Relaxed surfaces of HfSbRh (F-43m)

Miller indices refer to the conventional cell with roughly a = 6.2 Å. A slab's termination, or an adsorbate's site, needn't be the most stable one. Unless it was free, the lattice is the bulk crystal's, which may come from another functional.

A (110) slab (7 Hf, 7 Rh and 7 Sb atoms), relaxed in r2SCAN:
21
Lattice="4.43 0 0 0 6.265 0 0 0 28.29" pbc="T T F"
Sb 0 3.255 7.314
Hf 0 0.038 7.638
Rh 2.215 1.533 7.651
Hf 2.215 3.096 9.654
Rh 0 4.729 9.732
Sb 2.215 6.225 9.751
Rh 2.215 1.544 11.933
Sb 0 3.114 11.92
Hf 0 6.254 11.943
Hf 2.215 3.112 14.145
Rh 0 4.681 14.145
Sb 2.215 6.245 14.145
Hf 0 6.254 16.347
Rh 2.215 1.544 16.357
Sb 0 3.114 16.37
Sb 2.215 6.225 18.539
Hf 2.215 3.096 18.636
Rh 0 4.729 18.558
Rh 2.215 1.533 20.639
Hf 0 0.038 20.652
Sb 0 3.255 20.976

A (100) slab (10 Hf, 10 Rh and 10 Sb atoms), relaxed in r2SCAN:
30
Lattice="6.265 0 0 0 6.265 0 0 0 30.6624" pbc="T T F"
Rh 1.566 4.699 7.836
Sb 3.262 0.129 8.921
Sb 6.136 3.003 8.921
Hf 3.08 3.185 9.158
Hf 0.052 6.213 9.158
Rh 1.566 1.566 10.671
Rh 4.699 4.699 10.671
Sb 0 0 12.221
Hf 3.133 0 12.171
Hf 0 3.132 12.171
Sb 3.132 3.133 12.221
Rh 4.699 1.566 13.758
Rh 1.566 4.699 13.763
Hf 0 0 15.331
Sb 3.133 0 15.331
Hf 3.132 3.132 15.331
Sb 6.264 3.132 15.331
Rh 1.566 1.566 16.899
Rh 4.699 4.699 16.905
Sb 0 0 18.441
Sb 3.132 3.132 18.441
Hf 3.133 0 18.492
Hf 0 3.133 18.492
Rh 4.699 1.566 19.991
Rh 1.566 4.699 19.991
Hf 0.052 0.052 21.504
Hf 3.08 3.08 21.504
Sb 6.136 3.262 21.741
Sb 3.262 6.136 21.741
Rh 1.566 1.566 22.827

A (111) slab (4 Hf, 4 Rh and 4 Sb atoms), relaxed in r2SCAN with the first 6 atoms held:
12
Lattice="4.43 0 0 -2.215 3.8365 0 0 0 27.6598" pbc="T T F"
Sb 2.215 1.279 11.117
Rh 0 0 12.021
Hf 0 2.558 12.926
Sb 0 0 14.734
Rh 0 2.558 15.638
Hf 2.215 1.279 16.543
Sb 0 2.558 7.673
Rh 2.215 1.279 8.449
Hf 0 0 9.289
Sb 0 2.558 18.355
Rh 2.215 1.279 19.268
Hf 0 0 20.078

A (331) slab (10 Hf, 10 Rh and 10 Sb atoms), relaxed in r2SCAN with the first 12 atoms held:
30
Lattice="4.43 0 0 2.215 9.655 0 0 0 28.6542" pbc="T T F"
Sb 4.43 4.065 11.812
Rh 2.215 2.541 12.171
Hf 4.43 1.016 12.53
Sb 2.215 7.622 13.249
Rh 4.43 6.098 13.608
Hf 2.215 4.573 13.968
Sb 2.215 1.524 14.686
Rh 0 0 15.046
Hf 4.43 8.131 15.405
Sb 4.43 5.082 16.124
Rh 2.215 3.557 16.483
Hf 4.43 2.033 16.842
Sb 4.43 2.886 7.585
Rh 2.215 1.458 8.025
Hf 2.215 9.58 8.352
Sb 2.215 6.641 8.783
Rh 4.43 5.021 9.307
Hf 2.215 3.572 9.61
Sb 2.215 0.475 10.442
Rh 2.215 8.651 10.751
Hf 4.43 7.058 11.034
Sb 2.215 8.641 17.578
Rh 4.43 7.153 17.91
Hf 2.215 5.594 18.303
Sb 2.215 2.472 18.956
Rh 4.43 1.012 19.372
Hf 4.43 9.098 19.736
Rh 2.215 4.504 20.615
Sb 4.43 6.228 20.594
Hf 4.43 3.128 20.939
